Relaxed structures: Pm-3m SrTiO3(110) on R3c BiAlO3(11-20)

2 cells of SrTiO3(110) on 1 of BiAlO3(11-20), with [1-10] along [1-10-1]; the film is strained by −2.0% and −3.0% in the plane and +1.7% along its normal. The learned potential PET-MAD placed the film on the substrate, for up to three pairs of terminations. DFT then relaxed up to 6 Å on each side of the interface, with the rest of the substrate held and the rest of the film rigid, and the same atoms of each slab alone.

The interface (14 Al, 14 Bi, 84 O, 14 Sr and 14 Ti atoms), relaxed in r2SCAN+rVV10:
140
Lattice="5.3878 0 0 0.0728 7.5934 0 0 0 51.2" pbc="T T F"
O 4.176 2.322 6.617
O 4.414 5.783 6.78
Bi 5.238 3.905 7.514
Bi 5.234 0.099 7.691
O 3.051 0.223 7.68
Al 3.12 2.039 8.079
Al 3.126 5.962 8.118
O 3.176 4.07 8.224
O 1.669 6.189 9.137
O 4.565 1.868 9.158
O 1.837 2.037 9.334
O 4.433 6.305 9.344
O 0.485 4.061 10.345
Bi 2.72 0.138 10.648
Al 0.309 2.127 10.554
Bi 2.724 3.9 10.644
Al 0.368 5.93 10.559
O 0.496 0.266 10.891
O 1.932 5.84 11.766
O 4.388 2.368 11.878
O 1.702 2.361 11.964
O 4.619 5.865 12.073
O 3.153 0.262 13.048
Bi 0.063 0.044 13.262
Al 3.023 2.116 13.262
Bi 0.099 3.841 13.262
Al 3.06 5.913 13.262
O 3.189 4.058 13.476
O 4.582 2.068 14.451
O 1.712 6.168 14.535
O 1.888 2.068 14.749
O 4.406 6.168 14.665
O 0.495 4.058 15.724
Bi 2.757 0.044 15.938
Al 0.329 2.116 15.938
Bi 2.793 3.841 15.938
Al 0.366 5.913 15.938
O 0.459 0.262 16.152
O 1.925 5.865 17.126
O 4.37 2.372 17.211
O 1.676 2.372 17.34
O 4.619 5.865 17.425
O 3.153 0.262 18.399
Bi 0.063 0.044 18.613
Al 3.023 2.116 18.613
Bi 0.099 3.841 18.613
Al 3.06 5.913 18.613
O 3.189 4.058 18.827
O 4.587 2.07 19.814
O 1.715 6.178 19.885
O 4.417 6.171 20.02
O 1.888 2.063 20.093
O 0.518 4.06 21.081
Bi 2.758 0.054 21.296
Al 0.349 2.117 21.29
Bi 2.797 3.84 21.305
Al 0.385 5.914 21.283
O 0.473 0.259 21.526
O 1.957 5.849 22.466
O 4.431 2.354 22.606
O 1.721 2.377 22.663
O 4.666 5.843 22.791
O 3.146 0.254 23.718
Bi 0.07 3.885 23.94
Bi 0.031 0.071 23.954
Al 2.993 2.131 23.996
Al 3.037 5.919 23.992
O 3.238 4.058 24.164
O 4.455 1.995 25.229
O 1.703 6.075 25.268
O 1.798 2.058 25.406
O 4.372 6.183 25.353
O 0.28 4.053 26.502
Ti 0.405 2.12 26.694
Sr 3.057 4.037 26.721
Ti 0.416 5.94 26.701
Sr 3.029 0.253 26.762
O 0.356 0.256 26.918
O 4.35 2.23 28.08
O 1.739 5.813 28.081
O 4.441 5.862 28.133
O 1.645 2.297 28.151
O 2.985 0.253 29.398
Sr 0.335 0.257 29.528
Ti 3.055 2.167 29.503
Sr 0.369 4.05 29.539
Ti 3.097 5.936 29.509
O 3.076 4.052 29.634
O 1.707 2.122 30.929
O 4.398 2.107 30.898
O 1.715 5.976 30.897
O 4.408 5.998 30.923
O 0.334 0.254 32.312
Sr 3.028 0.254 32.312
Ti 0.352 2.153 32.312
O 0.37 4.051 32.312
Sr 3.064 4.051 32.312
Ti 0.389 5.949 32.312
O 1.699 2.153 33.715
O 4.393 2.153 33.715
O 1.735 5.949 33.715
O 4.429 5.949 33.715
Sr 0.334 0.254 35.118
O 3.028 0.254 35.118
Ti 3.046 2.153 35.118
Sr 0.37 4.051 35.118
O 3.064 4.051 35.118
Ti 3.083 5.949 35.118
O 1.699 2.153 36.521
O 4.393 2.153 36.521
O 1.735 5.949 36.521
O 4.429 5.949 36.521
O 0.334 0.254 37.924
Sr 3.028 0.254 37.924
Ti 0.352 2.153 37.924
O 0.37 4.051 37.924
Sr 3.064 4.051 37.924
Ti 0.389 5.949 37.924
O 1.699 2.153 39.327
O 4.393 2.153 39.327
O 1.735 5.949 39.327
O 4.429 5.949 39.327
Sr 0.361 0.258 40.689
O 3.004 0.255 40.737
Ti 3.109 2.154 40.743
Sr 0.397 4.054 40.689
O 3.04 4.051 40.737
Ti 3.146 5.951 40.743
O 1.566 2.154 42.036
O 1.602 5.951 42.036
O 4.296 2.147 42.2
O 4.333 5.943 42.2
Sr 3.11 0.25 43.476
Sr 3.146 4.047 43.476
Ti 0.625 2.158 43.599
Ti 0.661 5.954 43.599
O 0.156 0.258 43.791
O 0.192 4.054 43.791
O 2.042 2.147 44.614
O 2.079 5.944 44.614

The strained slab of Pm-3m SrTiO3(110) alone (42 O, 14 Sr and 14 Ti atoms), relaxed in r2SCAN+rVV10:
70
Lattice="5.3878 0 0 0.0728 7.5934 0 0 0 32" pbc="T T F"
O 2.025 2.143 6.517
O 2.062 5.94 6.517
O 0.144 0.252 7.34
O 0.183 4.049 7.344
Ti 0.607 2.152 7.527
Ti 0.643 5.95 7.527
Sr 3.095 0.244 7.632
Sr 3.132 4.041 7.632
O 4.283 2.142 8.902
O 4.319 5.939 8.902
O 1.55 2.149 9.096
O 1.587 5.952 9.096
Sr 0.353 0.255 10.423
O 2.997 0.251 10.375
Ti 3.105 2.15 10.37
O 3.03 4.048 10.37
Sr 0.389 4.051 10.421
Ti 3.142 5.947 10.37
O 1.722 2.148 11.824
O 4.414 2.152 11.754
O 1.759 5.945 11.824
O 4.451 5.946 11.754
O 0.354 0.252 13.188
Sr 3.048 0.252 13.188
Ti 0.372 2.15 13.188
O 0.39 4.048 13.188
Sr 3.084 4.048 13.188
Ti 0.409 5.947 13.188
O 1.719 2.15 14.591
O 4.413 2.15 14.591
O 1.756 5.947 14.591
O 4.449 5.947 14.591
Sr 0.354 0.252 15.994
O 3.048 0.252 15.994
Ti 3.066 2.15 15.994
Sr 0.39 4.048 15.994
O 3.084 4.048 15.994
Ti 3.103 5.947 15.994
O 1.719 2.15 17.397
O 4.413 2.15 17.397
O 1.756 5.947 17.397
O 4.449 5.947 17.397
O 0.354 0.252 18.8
Sr 3.048 0.252 18.8
Ti 0.372 2.15 18.8
O 0.39 4.048 18.8
Sr 3.084 4.048 18.8
Ti 0.409 5.947 18.8
O 1.719 2.15 20.203
O 4.413 2.15 20.203
O 1.756 5.947 20.203
O 4.449 5.947 20.203
Sr 0.381 0.255 21.565
O 3.024 0.252 21.613
Ti 3.129 2.152 21.62
O 3.06 4.049 21.613
Sr 0.418 4.052 21.565
Ti 3.166 5.948 21.62
O 1.586 2.152 22.912
O 1.622 5.949 22.912
O 4.316 2.144 23.076
O 4.353 5.941 23.076
Sr 3.13 0.248 24.352
Sr 3.166 4.044 24.352
Ti 0.645 2.155 24.475
Ti 0.682 5.952 24.475
O 0.176 0.255 24.667
O 0.212 4.052 24.667
O 2.062 2.145 25.49
O 2.099 5.942 25.49

The interface (14 Al, 14 Bi, 84 O, 14 Sr and 14 Ti atoms), relaxed in r2SCAN+rVV10:
140
Lattice="5.3878 0 0 0.0728 7.5934 0 0 0 51.2" pbc="T T F"
O 4.513 5.861 6.696
O 1.227 2.212 6.851
Bi 5.332 0.047 7.597
O 3.182 0.384 7.567
Bi 0.197 3.829 7.815
Al 2.711 2.104 7.89
O 3.005 3.985 7.911
Al 3.206 5.832 7.936
O 4.566 2.132 8.93
O 1.723 6.189 8.976
O 4.385 6.183 9.294
O 1.884 2.035 9.476
O 0.515 4.073 10.243
Bi 2.764 0.033 10.49
Al 0.294 2.102 10.48
Al 0.363 5.932 10.492
Bi 2.787 3.825 10.561
O 0.445 0.254 10.739
O 1.926 5.852 11.67
O 4.35 2.374 11.759
O 1.647 2.416 11.957
O 4.619 5.865 11.996
O 3.153 0.262 12.971
Bi 0.063 0.044 13.184
Al 3.023 2.116 13.184
Bi 0.099 3.841 13.184
Al 3.06 5.913 13.184
O 3.189 4.058 13.398
O 4.582 2.068 14.373
O 1.712 6.168 14.458
O 4.406 6.168 14.587
O 1.888 2.068 14.672
O 0.495 4.058 15.646
Bi 2.757 0.044 15.86
Al 0.329 2.116 15.86
Bi 2.793 3.841 15.86
Al 0.366 5.913 15.86
O 0.459 0.262 16.074
O 1.925 5.865 17.049
O 4.37 2.372 17.133
O 1.676 2.372 17.263
O 4.619 5.865 17.347
O 3.153 0.262 18.322
Bi 0.063 0.044 18.536
Al 3.023 2.116 18.536
Bi 0.099 3.841 18.536
Al 3.06 5.913 18.536
O 3.189 4.058 18.75
O 4.587 2.07 19.734
O 1.716 6.179 19.808
O 4.415 6.174 19.944
O 1.891 2.059 20.018
O 0.519 4.058 21.007
Bi 2.763 0.054 21.218
Al 0.35 2.115 21.21
Bi 2.8 3.84 21.223
Al 0.386 5.913 21.204
O 0.478 0.258 21.445
O 1.958 5.851 22.388
O 4.427 2.354 22.523
O 1.723 2.373 22.583
O 4.666 5.847 22.714
O 3.157 0.254 23.645
Bi 0.042 0.066 23.872
Al 2.998 2.129 23.915
Bi 0.073 3.879 23.859
Al 3.042 5.918 23.912
O 3.238 4.058 24.08
O 4.464 2.004 25.147
O 1.71 6.075 25.188
O 1.809 2.057 25.329
O 4.378 6.175 25.273
O 0.295 4.051 26.424
Ti 0.415 2.116 26.614
Sr 3.066 4.034 26.642
Ti 0.424 5.935 26.621
Sr 3.037 0.249 26.683
O 0.356 0.254 26.832
O 4.357 2.232 27.996
O 1.75 5.818 27.998
O 1.653 2.289 28.072
O 4.452 5.857 28.052
O 3 0.251 29.317
Sr 0.346 0.253 29.445
Ti 3.065 2.163 29.423
Ti 3.107 5.932 29.429
Sr 0.379 4.046 29.457
O 3.08 4.05 29.55
O 1.719 2.119 30.847
O 4.409 2.107 30.814
O 1.725 5.976 30.814
O 4.419 5.994 30.841
O 0.344 0.252 32.23
Sr 3.038 0.252 32.23
Ti 0.362 2.151 32.23
O 0.38 4.049 32.23
Sr 3.074 4.049 32.23
Ti 0.399 5.947 32.23
O 1.709 2.151 33.633
O 4.403 2.151 33.633
O 1.745 5.947 33.633
O 4.439 5.947 33.633
Sr 0.344 0.252 35.036
O 3.038 0.252 35.036
Ti 3.056 2.151 35.036
Sr 0.38 4.049 35.036
O 3.074 4.049 35.036
Ti 3.092 5.947 35.036
O 1.709 2.151 36.439
O 4.403 2.151 36.439
O 1.745 5.947 36.439
O 4.439 5.947 36.439
O 0.344 0.252 37.842
Sr 3.038 0.252 37.842
Ti 0.362 2.151 37.842
O 0.38 4.049 37.842
Sr 3.074 4.049 37.842
Ti 0.399 5.947 37.842
O 1.709 2.151 39.245
O 4.403 2.151 39.245
O 1.745 5.947 39.245
O 4.439 5.947 39.245
Sr 0.371 0.255 40.607
Sr 0.407 4.052 40.607
O 3.014 0.252 40.654
Ti 3.119 2.152 40.661
O 3.05 4.049 40.654
Ti 3.156 5.949 40.661
O 1.576 2.152 41.954
O 1.612 5.949 41.954
O 4.306 2.144 42.118
O 4.342 5.941 42.118
Sr 3.12 0.248 43.394
Sr 3.156 4.045 43.394
Ti 0.635 2.156 43.517
Ti 0.671 5.952 43.517
O 0.166 0.256 43.709
O 0.202 4.052 43.709
O 2.052 2.145 44.532
O 2.089 5.942 44.532
